Relaxed point defects in HgMo7N28Si14 (P-6)

Each is one defect in a periodic cell, named by the atoms that it adds and removes. Nearby atoms may have rearranged, and its site needn't be the most stable one. Unless it was free, the lattice is the bulk crystal's, which may come from another functional.

Hg in place of one N atom (Hg4Mo21N83Si42, charge +3), loosely relaxed in r2SCAN+rVV10:
150
Lattice="0 0 13.04 11.4683 6.6212 0 0 13.2425 0" pbc="T T T"
N 4.922 5.344 1.231
N 2.186 6.275 1.228
N 9.865 6.312 1.246
N 7.121 7.237 1.222
N 4.377 8.18 1.226
N 1.646 9.128 1.231
N 9.324 9.114 1.245
N 6.561 10.069 1.227
N 3.82 11.027 1.229
N 8.747 11.956 1.236
N 6.011 12.906 1.234
N 10.932 13.856 1.235
N 8.198 14.802 1.235
N 5.46 15.747 1.241
N 10.381 16.701 1.238
N 7.653 17.642 1.232
N 2.704 3.422 1.26
N 0.014 4.358 1.259
N 1.09 12.005 1.258
N 3.242 13.868 1.26
Hg 0.555 1.559 1.87
Si 2.748 3.445 3.018
Si 4.923 5.343 2.97
Si 2.188 6.289 2.967
Si 9.828 6.269 2.999
Si 7.101 7.233 2.961
Si 4.372 8.18 2.964
Si 1.641 9.121 2.97
Si 9.274 9.141 2.998
Si 6.55 10.072 2.967
Si 3.826 11.015 2.969
Si 11.456 11.025 3.016
Si 1.084 11.949 3.015
Si 8.732 11.971 2.977
Si 6.011 12.909 2.974
Si 3.291 13.862 3.019
Si 10.925 13.857 2.975
Si 8.195 14.801 2.976
Si 5.475 15.749 2.981
Si 10.374 16.681 2.98
Si 7.647 17.634 2.974
N 5.468 6.92 3.448
N 2.733 7.863 3.449
N 6.011 4.083 3.467
N 3.278 5.023 3.461
N 0.551 5.968 3.471
N 8.195 5.975 3.464
N 0.005 8.81 3.466
N 7.648 8.809 3.461
N 4.916 9.756 3.457
N 2.187 10.704 3.468
N 9.827 10.701 3.499
N 7.099 11.644 3.457
N 4.367 12.593 3.471
N 9.29 13.539 3.459
N 6.555 14.484 3.461
N 3.829 15.431 3.505
N 8.739 16.377 3.469
N 10.921 18.268 3.499
N 10.379 7.865 3.637
N 1.084 3.116 3.676
N 1.625 13.551 3.675
Si 0.518 1.552 4.409
Hg 3.824 6.628 6.504
Hg 7.662 13.216 6.51
Hg 0.067 1.468 6.901
N 10.414 7.87 9.432
N 1.101 3.133 9.501
N 3.287 5.034 9.544
N 0.559 5.981 9.536
N 8.197 5.973 9.524
N 7.653 8.808 9.524
N 2.199 10.697 9.535
N 9.841 10.709 9.516
N 4.385 12.588 9.535
N 1.647 13.543 9.499
N 3.836 15.433 9.528
N 8.747 16.378 9.55
N 10.935 18.264 9.514
N 6.014 4.081 9.552
N 5.472 6.92 9.559
N 2.739 7.866 9.562
N 0.01 8.812 9.552
N 4.924 9.754 9.552
N 7.111 11.647 9.558
N 9.295 13.543 9.559
N 6.562 14.487 9.561
Si 0.578 1.563 10.043
Si 2.753 3.459 10.005
Si 0.009 4.413 10.006
Si 4.927 5.344 10.04
Si 2.194 6.292 10.041
Si 9.833 6.269 9.988
Si 7.107 7.234 10.035
Si 4.378 8.181 10.042
Si 1.648 9.124 10.04
Si 9.281 9.142 9.99
Si 6.559 10.072 10.035
Si 3.836 11.014 10.036
Si 1.107 11.949 10.004
Si 8.744 11.972 10.039
Si 6.019 12.909 10.04
Si 3.303 13.851 10.002
Si 10.932 13.86 10.04
Si 8.2 14.803 10.043
Si 5.475 15.749 10.041
Si 10.383 16.685 10.035
Si 7.652 17.635 10.034
N 0.547 1.556 11.748
N 2.749 3.452 11.748
N 0 4.407 11.748
N 9.839 6.291 11.728
N 9.296 9.124 11.729
N 1.098 11.951 11.745
N 3.295 13.856 11.747
N 4.922 5.34 11.783
N 2.187 6.278 11.785
N 7.118 7.236 11.777
N 4.376 8.18 11.783
N 1.644 9.128 11.783
N 6.562 10.07 11.778
N 3.823 11.026 11.781
N 8.75 11.962 11.784
N 6.012 12.91 11.784
N 10.931 13.855 11.784
N 8.199 14.803 11.787
N 5.463 15.747 11.787
N 10.384 16.698 11.781
N 7.653 17.639 11.778
Mo 2.243 1.883 12.943
Mo 10.897 9.48 12.943
Mo 11.457 19.792 12.938
Mo 4.374 3.769 13.036
Mo 1.639 4.694 13.03
Mo 6.563 5.658 13.023
Mo 3.829 6.601 13.026
Mo 1.099 7.548 13.027
Mo 8.762 7.552 13.018
Mo 6.016 8.496 13.021
Mo 3.283 9.443 13.025
Mo 0.554 10.386 13.034
Mo 8.197 10.383 13.024
Mo 5.465 11.332 13.024
Mo 2.725 12.292 13.029
Mo 10.385 12.282 13.036
Mo 7.652 13.224 13.03
Mo 4.923 14.168 13.037
Mo 9.838 15.118 13.03
Mo 7.104 16.062 13.03
Mo 9.287 17.957 13.025

Hg in place of one N atom (Hg4Mo21N83Si42, charge -1), loosely relaxed in r2SCAN+rVV10:
150
Lattice="0 0 13.04 11.4683 6.6212 0 0 13.2425 0" pbc="T T T"
Mo 0.004 0.01 0.003
Mo 3.283 9.474 0.004
Mo 0.559 10.424 0.002
Mo 5.464 11.361 0
Mo 2.74 12.33 0.02
N 0.54 1.59 1.243
N 2.71 3.48 1.219
N 4.911 5.351 1.236
N 2.186 6.305 1.24
N 9.826 6.308 1.245
N 7.094 7.248 1.242
N 4.371 8.199 1.245
N 9.276 9.149 1.24
N 1.648 9.154 1.247
N 6.554 10.091 1.241
N 11.449 11.057 1.23
N 8.734 11.995 1.232
N 6.013 12.942 1.236
N 10.934 13.886 1.231
N 8.218 14.828 1.225
N 5.479 15.764 1.215
N 10.389 16.721 1.239
N 7.646 17.652 1.238
N 3.83 11.057 1.255
N 1.104 12.002 1.257
N 3.301 13.949 1.251
Si 0.537 1.572 2.992
Si 2.606 3.324 2.975
Si 4.886 5.277 2.975
Si 2.188 6.256 2.978
Si 9.817 6.291 2.983
Si 7.078 7.219 2.979
Si 4.364 8.18 2.984
Si 1.656 9.147 2.985
Si 9.262 9.133 2.979
Si 6.539 10.077 2.979
Si 3.824 11.089 3.001
Si 11.404 11.056 2.966
Si 1.135 12.03 3.002
Si 8.713 11.986 2.969
Si 5.996 12.933 2.986
Si 10.948 13.877 2.967
Si 3.393 14.212 3.026
Si 8.258 14.808 2.96
Si 5.467 15.575 2.97
Si 10.401 16.728 2.976
Si 7.622 17.61 2.976
N 0.946 3.18 3.488
N 5.977 4.007 3.454
N 3.247 4.953 3.458
N 0.541 5.988 3.467
N 8.17 5.955 3.472
N 5.438 6.885 3.466
N 2.727 7.853 3.474
N 10.347 7.867 3.47
N 0.015 8.834 3.471
N 7.622 8.802 3.473
N 4.901 9.77 3.474
N 2.191 10.726 3.485
N 9.777 10.721 3.468
N 7.086 11.65 3.464
N 4.358 12.666 3.481
N 9.326 13.541 3.461
N 1.677 13.603 3.482
N 6.687 14.444 3.483
N 8.767 16.391 3.466
N 10.942 18.301 3.475
Hg 3.746 15.26 5.82
Hg 0.724 1.57 6.519
Hg 4.829 4.837 6.515
Hg 5.844 13.038 6.515
N 3.826 2.218 9.541
N 0.549 6.001 9.545
N 0.007 8.842 9.55
N 9.831 10.728 9.546
N 9.289 13.567 9.544
N 8.746 16.408 9.548
N 1.093 3.164 9.552
N 6.014 4.111 9.553
N 3.278 5.057 9.55
N 8.196 6.002 9.551
N 5.463 6.949 9.554
N 2.733 7.895 9.553
N 10.374 7.893 9.557
N 7.644 8.838 9.552
N 4.913 9.788 9.559
N 2.188 10.735 9.561
N 7.102 11.673 9.552
N 4.369 12.624 9.561
N 1.642 13.569 9.562
N 6.559 14.515 9.551
N 10.93 18.302 9.557
Si 2.732 3.48 10.048
Si 0 4.425 10.048
Si 8.74 11.991 10.047
Si 10.927 13.885 10.045
Si 8.199 14.83 10.047
Si 5.466 15.776 10.048
Si 0.545 1.588 10.055
Si 7.653 4.425 10.052
Si 4.918 5.372 10.052
Si 2.186 6.318 10.05
Si 9.833 6.317 10.057
Si 7.102 7.262 10.054
Si 4.37 8.21 10.057
Si 1.643 9.157 10.058
Si 9.283 9.154 10.053
Si 6.554 10.099 10.056
Si 3.824 11.049 10.067
Si 1.097 11.995 10.066
Si 6.012 12.937 10.052
Si 3.279 13.886 10.059
Si 10.384 16.724 10.052
N 0.538 1.584 11.786
N 2.73 3.482 11.774
N 7.653 4.423 11.782
N 4.916 5.368 11.783
N 2.187 6.317 11.781
N 9.833 6.315 11.788
N 7.099 7.257 11.786
N 4.369 8.208 11.789
N 9.279 9.15 11.785
N 1.648 9.161 11.79
N 6.552 10.096 11.788
N 11.461 11.047 11.778
N 3.823 11.056 11.799
N 1.105 12 11.798
N 8.737 11.99 11.777
N 6.013 12.932 11.781
N 3.28 13.892 11.787
N 10.933 13.887 11.776
N 8.205 14.829 11.775
N 5.466 15.778 11.773
N 10.39 16.727 11.784
Mo 2.181 1.912 13.023
Mo 4.367 3.789 13.027
Mo 1.633 4.739 13.023
Mo 6.552 5.675 13.033
Mo 3.822 6.626 13.035
Mo 1.102 7.579 13.032
Mo 8.735 7.57 13.036
Mo 6.005 8.517 13.036
Mo 10.917 9.469 13.033
Mo 8.189 10.413 13.033
Mo 10.374 12.312 13.023
Mo 7.65 13.253 13.026
Mo 4.924 14.206 13.021
Mo 9.846 15.147 13.024
Mo 7.109 16.087 13.022
Mo 9.291 17.98 13.034

Hg in place of one N atom (Hg4Mo21N83Si42, charge -3), loosely relaxed in r2SCAN+rVV10:
150
Lattice="0 0 13.04 11.4683 6.6212 0 0 13.2425 0" pbc="T T T"
N 0.554 1.579 1.232
N 2.739 3.459 1.239
N 4.914 5.351 1.233
N 2.178 6.313 1.226
N 9.838 6.307 1.226
N 7.102 7.252 1.23
N 4.366 8.19 1.226
N 1.634 9.139 1.215
N 9.281 9.146 1.231
N 6.552 10.087 1.231
N 3.82 11.021 1.228
N 11.457 11.044 1.228
N 1.091 11.97 1.224
N 8.734 11.987 1.225
N 6.001 12.933 1.233
N 3.282 13.885 1.239
N 10.921 13.878 1.215
N 8.204 14.822 1.225
N 5.451 15.764 1.237
N 10.382 16.709 1.215
N 7.66 17.661 1.227
Si 0.611 1.594 2.992
Si 4.898 5.292 2.993
Si 2.182 6.297 2.968
Si 9.85 6.318 2.966
Si 7.097 7.242 2.972
Si 4.37 8.172 2.967
Si 1.639 9.14 2.951
Si 9.292 9.146 2.973
Si 6.545 10.096 2.973
Si 3.82 11.028 2.972
Si 11.463 11.039 2.972
Si 1.101 11.983 2.966
Si 8.715 11.992 2.966
Si 5.957 12.977 2.993
Si 10.92 13.872 2.952
Si 8.187 14.825 2.967
Si 10.379 16.712 2.951
Si 7.653 17.657 2.971
Si 2.865 3.316 3.074
Si 3.341 14.062 3.077
Si 5.266 15.727 3.074
N 5.463 6.919 3.45
N 0 8.827 3.446
N 1.045 3.191 3.475
N 6.066 4.118 3.475
N 3.252 5.091 3.474
N 0.533 6.006 3.452
N 8.217 6.002 3.457
N 2.722 7.89 3.451
N 10.389 7.89 3.451
N 7.645 8.828 3.462
N 4.913 9.745 3.458
N 2.175 10.699 3.451
N 9.805 10.734 3.458
N 7.083 11.673 3.451
N 4.356 12.551 3.477
N 1.61 13.512 3.473
N 9.296 13.559 3.451
N 6.607 14.504 3.474
N 8.76 16.398 3.452
N 10.919 18.275 3.45
Hg 3.825 2.214 5.525
Hg 0.913 1.65 6.483
Hg 4.803 5.032 6.476
Hg 5.753 13.202 6.481
N 3.823 2.207 9.542
N 1.093 3.156 9.548
N 6.01 4.096 9.548
N 3.276 5.043 9.547
N 0.546 5.99 9.533
N 8.192 5.99 9.539
N 5.464 6.938 9.543
N 2.732 7.879 9.532
N 10.373 7.884 9.543
N 0 8.828 9.525
N 7.645 8.828 9.54
N 4.914 9.774 9.539
N 2.185 10.72 9.534
N 9.83 10.721 9.539
N 7.099 11.662 9.543
N 4.365 12.611 9.549
N 1.64 13.558 9.547
N 9.281 13.558 9.533
N 6.552 14.505 9.547
N 8.737 16.395 9.533
N 10.924 18.289 9.533
Si 0.546 1.577 10.047
Si 4.916 5.359 10.047
Si 2.185 6.303 10.047
Si 9.831 6.307 10.044
Si 7.1 7.251 10.048
Si 4.37 8.196 10.045
Si 1.639 9.142 10.037
Si 9.284 9.145 10.048
Si 6.552 10.089 10.048
Si 1.094 11.983 10.047
Si 8.736 11.981 10.045
Si 6.006 12.926 10.048
Si 10.921 13.873 10.036
Si 8.189 14.819 10.047
Si 10.376 16.712 10.036
Si 2.731 3.467 10.055
Si 0.001 4.414 10.051
Si 7.645 4.413 10.05
Si 3.822 11.036 10.051
Si 3.277 13.875 10.055
Si 5.46 15.764 10.054
N 0.544 1.578 11.774
N 2.73 3.467 11.776
N 0.001 4.413 11.775
N 7.646 4.414 11.775
N 4.918 5.361 11.774
N 2.185 6.3 11.77
N 9.833 6.309 11.77
N 7.102 7.252 11.775
N 4.37 8.194 11.77
N 1.64 9.14 11.76
N 9.283 9.145 11.774
N 6.552 10.088 11.775
N 3.822 11.036 11.775
N 1.098 11.984 11.771
N 8.735 11.983 11.771
N 6.007 12.924 11.774
N 3.278 13.874 11.776
N 10.92 13.874 11.76
N 8.188 14.821 11.771
N 5.46 15.765 11.775
N 10.378 16.713 11.76
Mo 2.191 1.892 13.027
Mo 4.366 3.777 13.027
Mo 1.643 4.724 13.035
Mo 6.553 5.672 13.027
Mo 3.823 6.615 13.024
Mo 1.09 7.562 13.01
Mo 8.741 7.567 13.024
Mo 6.005 8.51 13.024
Mo 3.276 9.454 13.016
Mo 10.922 9.458 13.028
Mo 0.549 10.404 13.01
Mo 8.19 10.406 13.024
Mo 5.458 11.351 13.028
Mo 2.735 12.306 13.035
Mo 10.376 12.3 13.016
Mo 0.007 13.245 13.024
Mo 7.64 13.246 13.024
Mo 4.912 14.194 13.027
Mo 9.83 15.137 13.01
Mo 7.092 16.079 13.033
Mo 9.289 17.973 13.016

Hg in place of one N atom (Hg4Mo21N83Si42, charge +2, atomic moments summing to 0.6 μB), loosely relaxed in r2SCAN+rVV10:
150
Lattice="0 0 13.04 11.4683 6.6212 0 0 13.2425 0" pbc="T T T"
N 2.715 3.427 1.241
N 0.004 4.368 1.243
N 4.92 5.344 1.23
N 2.185 6.275 1.225
N 9.857 6.303 1.244
N 7.117 7.237 1.226
N 4.373 8.18 1.226
N 1.642 9.123 1.23
N 9.315 9.121 1.243
N 6.552 10.07 1.231
N 3.817 11.025 1.228
N 1.085 11.988 1.243
N 8.744 11.96 1.238
N 6.01 12.907 1.234
N 3.255 13.868 1.243
N 10.929 13.856 1.234
N 8.195 14.802 1.236
N 5.46 15.747 1.239
N 10.38 16.695 1.24
N 7.647 17.64 1.236
Hg 0.549 1.556 1.872
Si 2.743 3.448 2.995
Si 4.924 5.343 2.968
Si 2.188 6.287 2.963
Si 9.832 6.278 2.998
Si 7.103 7.234 2.964
Si 4.372 8.18 2.964
Si 1.64 9.12 2.968
Si 9.282 9.134 2.997
Si 6.551 10.072 2.968
Si 3.826 11.015 2.967
Si 11.464 11.023 2.997
Si 1.09 11.953 2.997
Si 8.737 11.968 2.977
Si 6.012 12.909 2.971
Si 3.289 13.857 2.997
Si 10.925 13.858 2.972
Si 8.195 14.801 2.975
Si 5.47 15.749 2.977
Si 10.376 16.685 2.98
Si 7.647 17.635 2.975
N 5.468 6.92 3.45
N 2.733 7.861 3.449
N 6.009 4.082 3.467
N 3.281 5.024 3.453
N 0.551 5.971 3.463
N 8.195 5.973 3.464
N 0.005 8.809 3.467
N 7.648 8.811 3.462
N 4.915 9.756 3.458
N 2.186 10.7 3.462
N 9.833 10.702 3.489
N 7.101 11.645 3.459
N 4.371 12.592 3.464
N 9.29 13.54 3.461
N 6.555 14.485 3.461
N 3.825 15.43 3.488
N 8.74 16.377 3.47
N 10.925 18.269 3.489
N 1.095 3.132 3.603
N 10.38 7.865 3.604
N 1.64 13.54 3.603
Si 0.55 1.558 4.436
Hg 3.825 6.624 6.504
Hg 7.656 13.221 6.512
Hg 0.554 1.548 6.959
N 1.099 3.144 9.535
N 6.008 4.079 9.55
N 3.283 5.032 9.542
N 0.551 5.981 9.535
N 8.186 5.969 9.535
N 10.369 7.862 9.536
N 7.641 8.809 9.535
N 2.192 10.695 9.535
N 9.831 10.705 9.53
N 4.379 12.587 9.535
N 1.648 13.531 9.536
N 3.829 15.431 9.53
N 10.924 18.266 9.53
N 5.465 6.919 9.557
N 2.734 7.864 9.557
N 0.003 8.812 9.55
N 4.917 9.754 9.55
N 7.104 11.645 9.558
N 9.288 13.541 9.559
N 6.556 14.485 9.559
N 8.739 16.376 9.551
Si 0.549 1.558 10.021
Si 2.745 3.457 10.012
Si 0 4.411 10.01
Si 4.922 5.343 10.04
Si 2.188 6.29 10.038
Si 9.822 6.277 10.011
Si 7.101 7.233 10.038
Si 4.372 8.18 10.042
Si 1.641 9.123 10.039
Si 9.273 9.131 10.011
Si 6.552 10.071 10.039
Si 3.827 11.014 10.035
Si 1.097 11.948 10.011
Si 8.739 11.966 10.042
Si 6.014 12.907 10.041
Si 3.294 13.849 10.011
Si 10.926 13.859 10.04
Si 8.195 14.801 10.046
Si 5.468 15.747 10.04
Si 10.376 16.688 10.039
Si 7.645 17.635 10.038
N 0.549 1.558 11.748
N 11.461 11.035 11.75
N 3.3 13.855 11.75
N 2.753 3.455 11.75
N 4.921 5.342 11.78
N 2.185 6.279 11.78
N 9.824 6.269 11.75
N 7.114 7.235 11.78
N 4.372 8.18 11.781
N 1.64 9.124 11.78
N 9.272 9.139 11.75
N 6.554 10.072 11.78
N 3.819 11.024 11.778
N 1.091 11.943 11.75
N 8.742 11.963 11.784
N 6.011 12.91 11.783
N 10.926 13.857 11.782
N 8.194 14.802 11.786
N 5.464 15.746 11.783
N 10.378 16.693 11.782
N 7.648 17.637 11.781
Mo 2.242 1.883 12.941
Mo 10.889 9.483 12.941
Mo 11.453 19.794 12.943
Mo 4.377 3.768 13.031
Mo 1.636 4.696 13.023
Mo 6.559 5.658 13.025
Mo 3.827 6.602 13.023
Mo 1.096 7.545 13.024
Mo 8.757 7.553 13.024
Mo 6.012 8.494 13.023
Mo 3.277 9.441 13.023
Mo 0.55 10.381 13.031
Mo 8.189 10.388 13.031
Mo 5.461 11.334 13.025
Mo 2.723 12.289 13.024
Mo 10.38 12.283 13.032
Mo 7.65 13.224 13.03
Mo 4.922 14.168 13.033
Mo 9.833 15.117 13.03
Mo 7.102 16.063 13.031
Mo 9.282 17.949 13.033

Hg in place of one N atom (Hg4Mo21N83Si42, charge -2, atomic moments summing to 0.5 μB), loosely relaxed in r2SCAN+rVV10:
150
Lattice="0 0 13.04 11.4683 6.6212 0 0 13.2425 0" pbc="T T T"
Mo 2.739 12.313 0.002
N 0.547 1.581 1.232
N 2.725 3.467 1.227
N 4.913 5.35 1.229
N 2.181 6.306 1.226
N 9.831 6.304 1.229
N 7.099 7.248 1.23
N 4.369 8.192 1.229
N 1.641 9.143 1.224
N 9.279 9.146 1.23
N 6.552 10.087 1.23
N 3.825 11.034 1.235
N 11.453 11.048 1.222
N 1.097 11.982 1.234
N 8.734 11.988 1.223
N 6.007 12.935 1.23
N 3.289 13.911 1.244
N 10.927 13.879 1.217
N 8.21 14.822 1.219
N 5.467 15.761 1.224
N 10.385 16.711 1.22
N 7.654 17.655 1.227
Si 0.573 1.579 2.987
Si 2.74 3.308 3.025
Si 4.894 5.289 2.978
Si 2.186 6.273 2.966
Si 9.833 6.302 2.968
Si 7.089 7.23 2.969
Si 4.366 8.175 2.968
Si 1.646 9.139 2.962
Si 9.278 9.138 2.97
Si 6.543 10.086 2.97
Si 11.437 11.044 2.961
Si 3.822 11.053 2.98
Si 1.113 11.999 2.977
Si 8.715 11.987 2.962
Si 5.976 12.952 2.985
Si 10.933 13.871 2.953
Si 3.357 14.122 3.049
Si 8.218 14.814 2.957
Si 5.358 15.651 3.024
Si 10.387 16.715 2.957
Si 7.636 17.633 2.967
N 9.309 13.549 3.449
N 1.002 3.182 3.471
N 6.023 4.067 3.459
N 3.252 5.023 3.46
N 0.538 5.994 3.453
N 8.194 5.978 3.458
N 5.452 6.904 3.451
N 2.725 7.869 3.456
N 10.368 7.877 3.454
N 0.006 8.827 3.451
N 7.635 8.814 3.461
N 4.908 9.754 3.46
N 2.182 10.708 3.461
N 9.794 10.726 3.456
N 7.085 11.661 3.452
N 4.357 12.599 3.475
N 1.635 13.546 3.474
N 6.64 14.476 3.468
N 8.76 16.392 3.451
N 10.927 18.283 3.456
Hg 3.818 2.227 5.616
Hg 0.877 1.636 6.499
Hg 4.798 5.034 6.497
Hg 5.76 13.189 6.497
N 3.824 2.209 9.538
N 1.094 3.157 9.547
N 6.011 4.101 9.545
N 3.277 5.046 9.545
N 0.548 5.992 9.534
N 8.194 5.993 9.54
N 5.464 6.94 9.545
N 2.733 7.884 9.538
N 10.375 7.886 9.544
N 0.003 8.832 9.532
N 7.645 8.831 9.541
N 4.914 9.778 9.544
N 2.187 10.724 9.542
N 9.831 10.722 9.537
N 7.1 11.666 9.542
N 9.285 13.56 9.533
N 6.555 14.508 9.545
N 8.741 16.399 9.535
N 10.927 18.293 9.54
N 4.367 12.615 9.552
N 1.641 13.561 9.551
Si 0.546 1.58 10.048
Si 2.732 3.47 10.048
Si 0.001 4.417 10.045
Si 7.649 4.417 10.046
Si 4.917 5.362 10.046
Si 2.186 6.307 10.044
Si 9.833 6.31 10.045
Si 7.101 7.254 10.047
Si 4.37 8.2 10.046
Si 1.641 9.147 10.041
Si 9.284 9.147 10.045
Si 6.553 10.092 10.047
Si 8.738 11.984 10.04
Si 6.009 12.929 10.046
Si 10.924 13.876 10.035
Si 8.194 14.822 10.042
Si 5.462 15.768 10.048
Si 10.38 16.715 10.039
Si 3.823 11.04 10.054
Si 1.096 11.986 10.052
Si 3.278 13.878 10.054
N 0.542 1.579 11.776
N 2.731 3.471 11.772
N 7.649 4.416 11.773
N 4.917 5.361 11.774
N 2.186 6.305 11.771
N 9.833 6.309 11.773
N 7.101 7.252 11.776
N 4.37 8.198 11.774
N 1.644 9.147 11.769
N 9.281 9.146 11.774
N 6.552 10.09 11.776
N 3.823 11.043 11.782
N 11.466 11.038 11.772
N 1.102 11.99 11.78
N 8.736 11.984 11.768
N 6.009 12.927 11.774
N 3.278 13.881 11.779
N 10.927 13.877 11.762
N 8.195 14.822 11.768
N 5.463 15.769 11.771
N 10.384 16.716 11.766
Mo 0.004 0.003 13.028
Mo 2.187 1.9 13.024
Mo 4.368 3.779 13.024
Mo 1.64 4.727 13.024
Mo 6.554 5.671 13.025
Mo 3.822 6.617 13.024
Mo 1.096 7.568 13.015
Mo 8.739 7.567 13.024
Mo 6.006 8.512 13.024
Mo 3.279 9.461 13.024
Mo 10.921 9.461 13.025
Mo 0.554 10.411 13.019
Mo 8.19 10.409 13.022
Mo 5.461 11.356 13.028
Mo 10.374 12.303 13.013
Mo 7.645 13.246 13.02
Mo 4.915 14.197 13.022
Mo 9.836 15.139 13.01
Mo 7.1 16.081 13.023
Mo 9.29 17.973 13.019

Mo in place of one Hg atom (Hg2Mo22N84Si42, charge +1, atomic moments summing to 0.9 μB), loosely relaxed in r2SCAN+rVV10:
150
Lattice="0 0 13.04 11.4683 6.6212 0 0 13.2425 0" pbc="T T T"
Mo 4.369 3.78 0.004
Mo 1.637 4.727 0.003
Mo 6.554 5.673 0.003
Mo 3.823 6.619 0.004
Mo 1.092 7.563 0.004
Mo 6.006 8.509 0.004
Mo 3.276 9.456 0.003
Mo 8.192 10.405 0.007
Mo 5.464 11.349 0.006
Mo 10.378 12.296 0.006
Mo 7.645 13.237 0.007
Mo 4.912 14.185 0.007
Mo 9.829 15.133 0.007
Mo 7.1 16.077 0.005
N 0.546 1.571 1.234
N 9.833 6.303 1.235
N 1.091 11.981 1.234
N 2.728 3.463 1.251
N 0 4.408 1.253
N 4.917 5.357 1.25
N 2.184 6.302 1.25
N 7.105 7.25 1.251
N 4.368 8.196 1.251
N 1.636 9.145 1.25
N 9.292 9.131 1.255
N 6.554 10.084 1.253
N 3.821 11.034 1.253
N 8.741 11.978 1.255
N 6.005 12.925 1.254
N 3.263 13.868 1.256
N 10.924 13.873 1.254
N 8.192 14.817 1.254
N 5.46 15.763 1.253
N 10.38 16.721 1.256
N 7.648 17.656 1.253
Si 0.561 1.613 2.944
Si 9.789 6.295 2.944
Si 1.119 11.947 2.944
Si 2.74 3.47 2.984
Si 4.917 5.359 2.984
Si 2.185 6.301 2.985
Si 7.091 7.255 2.984
Si 4.367 8.196 2.985
Si 1.637 9.131 2.983
Si 9.264 9.164 2.982
Si 6.548 10.089 2.989
Si 3.832 11.03 2.986
Si 11.466 11.042 2.987
Si 8.735 11.983 2.989
Si 6.012 12.924 2.989
Si 3.307 13.876 2.982
Si 10.923 13.865 2.989
Si 8.188 14.812 2.989
Si 5.466 15.765 2.989
Si 10.365 16.679 2.983
Si 7.639 17.647 2.986
N 1.096 3.158 3.491
N 6.007 4.098 3.487
N 3.279 5.042 3.477
N 0.548 5.988 3.487
N 8.183 5.987 3.492
N 5.46 6.936 3.477
N 2.729 7.878 3.477
N 10.374 7.882 3.471
N 0 8.821 3.491
N 7.642 8.828 3.49
N 4.914 9.77 3.487
N 2.189 10.71 3.491
N 9.829 10.722 3.492
N 7.1 11.661 3.481
N 4.373 12.608 3.492
N 1.642 13.555 3.472
N 9.285 13.556 3.481
N 6.552 14.501 3.481
N 3.827 15.449 3.491
N 8.734 16.389 3.492
N 10.92 18.28 3.472
Mo 0.001 13.24 5.048
Hg 3.822 6.621 6.528
Hg 7.647 13.241 6.532
N 1.092 3.152 9.557
N 6.005 4.096 9.564
N 3.276 5.042 9.571
N 0.546 5.99 9.564
N 8.191 5.987 9.557
N 5.462 6.934 9.571
N 2.73 7.881 9.571
N 10.376 7.88 9.551
N 0 8.827 9.562
N 7.646 8.825 9.562
N 4.917 9.771 9.564
N 2.186 10.717 9.558
N 9.829 10.719 9.562
N 7.099 11.663 9.575
N 4.37 12.609 9.562
N 1.638 13.556 9.551
N 9.285 13.556 9.575
N 6.552 14.502 9.575
N 3.822 15.447 9.562
N 8.737 16.392 9.562
N 10.922 18.285 9.551
Si 0.547 1.577 10.053
Si 2.73 3.466 10.057
Si 0 4.414 10.055
Si 4.915 5.357 10.061
Si 2.184 6.304 10.061
Si 9.828 6.303 10.052
Si 7.099 7.249 10.057
Si 4.37 8.196 10.06
Si 1.638 9.141 10.058
Si 9.283 9.144 10.056
Si 6.553 10.086 10.061
Si 3.825 11.032 10.056
Si 1.094 11.977 10.053
Si 8.738 11.979 10.063
Si 6.007 12.925 10.063
Si 3.279 13.871 10.055
Si 10.924 13.872 10.061
Si 8.191 14.817 10.063
Si 5.46 15.763 10.061
Si 10.375 16.706 10.055
Si 7.643 17.653 10.055
N 0.547 1.575 11.787
N 2.731 3.467 11.794
N -0.001 4.414 11.793
N 4.916 5.357 11.798
N 2.184 6.304 11.798
N 9.829 6.303 11.786
N 7.101 7.25 11.795
N 4.369 8.196 11.797
N 1.638 9.141 11.795
N 9.283 9.142 11.794
N 6.555 10.085 11.8
N 3.826 11.032 11.794
N 1.094 11.979 11.787
N 8.74 11.979 11.801
N 6.006 12.926 11.801
N 3.276 13.871 11.793
N 10.922 13.873 11.799
N 8.192 14.816 11.801
N 5.46 15.762 11.799
N 10.376 16.708 11.793
N 7.644 17.653 11.794
Mo 2.186 1.893 13.036
Mo 8.737 7.563 13.036
Mo 10.923 9.459 13.036
Mo 0.546 10.401 13.036
Mo 2.736 12.291 13.037
Mo -0.001 13.239 13.027
Mo 9.281 17.967 13.036
